Relaxed surfaces of GaOF (Pmmn)

Miller indices refer to the conventional cell with roughly a = 3.8 Å, b = 3.0 Å, c = 5.9 Å. A slab's termination, or an adsorbate's site, needn't be the most stable one. Unless it was free, the lattice is the bulk crystal's, which may come from another functional.

A (001) slab (8 F, 8 Ga and 8 O atoms), relaxed in r2SCAN+rVV10 with the first 10 atoms held:
24
Lattice="2.996 0 0 0 3.7761 0 0 0 35.0731" pbc="T T F"
Ga 2.247 0.944 13.824
O 2.247 2.832 14.225
O 0.749 0.944 15.21
Ga 0.749 2.832 15.612
F 2.247 2.832 16.828
F 0.749 0.944 18.246
Ga 2.247 0.944 19.462
O 2.247 2.832 19.863
O 0.749 0.944 20.848
Ga 0.749 2.832 21.249
F 0.749 0.944 6.98
Ga 2.247 0.944 8.19
O 2.247 2.832 8.582
O 0.749 0.944 9.574
Ga 0.749 2.832 9.966
F 2.247 2.832 11.176
F 0.749 0.944 12.615
F 2.247 2.832 22.458
F 0.749 0.944 23.897
Ga 2.247 0.944 25.107
O 2.247 2.832 25.499
O 0.749 0.944 26.491
Ga 0.749 2.832 26.883
F 2.247 2.832 28.093
